Relaxed point defects in FeBGa7As9O36 (P1)

Each is one defect in a periodic cell, named by the atoms that it adds and removes. Nearby atoms may have rearranged, and its site needn't be the most stable one. Unless it was free, the lattice is the bulk crystal's, which may come from another functional.

One O vacancy (As18B2Fe2Ga14O71, net moment 10 μB), relaxed in r2SCAN+U:
107
Lattice="-4.2832 7.5323 -0.0087 -8.5364 15.0702 -11.3256 -21.3537 7.5695 -0.0285" pbc="T T T"
B -25.628 22.794 -11.327
Ga -29.876 25.383 -11.332
Ga -21.369 25.379 -11.333
Ga -12.902 20.376 -11.2
O -22.75 21.442 -10.867
O -26.736 23.679 -10.923
O -18.163 23.753 -10.916
O -14.278 21.435 -10.808
O -31.26 26.408 -10.766
O -18.441 18.916 -10.738
O -16.465 16.679 -10.057
O -25.294 21.951 -10.131
O -29.245 24.326 -9.997
O -20.964 19.362 -9.88
O -12.419 19.239 -9.819
As -14.966 16.141 -9.566
As -23.828 21.302 -9.587
As -27.763 23.678 -9.567
As -15.495 21.314 -9.546
As -10.91 18.634 -9.393
As -19.473 18.73 -9.419
O -15.447 19.587 -9.164
O -24.091 19.706 -9.104
O -19.434 22.074 -9.125
O -11.067 17.017 -8.986
O -19.692 17.123 -9.015
O -28.12 22.144 -9
O -14.314 17.031 -8.314
O -22.809 17.095 -8.332
O -10.231 14.331 -8.158
O -23.156 22.056 -8.239
O -27.281 19.475 -8.103
O -18.807 19.491 -8.073
Ga -14.687 18.788 -7.757
Ga -23.294 18.757 -7.724
Ga -10.364 16.023 -7.587
Ga -19.032 16.213 -7.57
Ga -27.51 21.197 -7.568
Ga -14.69 13.697 -7.548
O -25.869 16.844 -7.054
O -17.403 16.869 -7.079
O -21.715 19.478 -7.108
O -8.813 11.781 -6.99
O -13.091 14.377 -7.021
O -25.902 21.906 -7.046
O -11.468 11.281 -6.207
O -15.845 13.916 -6.151
O -24.289 18.806 -6.178
O -20.058 16.346 -6.055
O -11.429 16.287 -6.08
O -28.59 21.368 -6.1
As -17.046 17.857 -5.756
As -8.533 12.796 -5.684
As -17.112 12.88 -5.739
As -21.356 15.34 -5.684
As -12.757 15.351 -5.685
As -25.578 17.822 -5.717
O -9.809 13.823 -5.287
O -18.392 13.877 -5.294
O -22.668 16.313 -5.301
O -14.04 16.369 -5.301
O -14.044 11.298 -5.244
O -26.835 18.837 -5.244
O -12.46 9.362 -4.39
O -16.73 11.921 -4.407
O -8.188 11.894 -4.302
O -21.073 14.383 -4.324
O -12.515 14.366 -4.329
O -25.288 16.87 -4.347
Ga -10.851 8.737 -3.835
Ga -10.909 13.642 -3.845
Ga -19.465 13.687 -3.82
Ga -23.698 16.171 -3.787
Fe -15.149 11.188 -3.724
Fe -6.56 11.229 -3.678
O -19.646 11.949 -3.306
O -11.074 11.913 -3.3
O -15.398 14.569 -3.215
O -6.946 9.475 -3.101
O -23.861 14.51 -3.069
O -15.59 9.513 -3.007
O -18.733 9.581 -2.364
O -6.056 6.983 -2.326
O -10.192 9.569 -2.333
O -14.382 12.246 -2.316
O -18.855 14.57 -2.341
O -22.874 12.196 -2.24
As -18.971 11.186 -1.966
As -10.479 6.278 -1.86
As -10.419 11.193 -1.923
As -14.939 8.574 -1.763
As -6.33 8.556 -1.843
As -23.196 13.764 -1.705
O -17.473 11.829 -1.532
O -4.659 4.264 -1.406
O -9.017 7.04 -1.33
O -21.943 9.181 -1.32
O -13.456 9.236 -1.347
O -21.718 14.429 -1.191
O -7.223 3.829 -0.646
O -7.512 8.683 -0.571
O -19.985 11.366 -0.635
O -11.489 6.418 -0.537
B -8.765 8.11 -0.49
O -15.953 8.584 -0.4
O -24.261 13.875 -0.423
Ga -12.841 5.295 -0.027
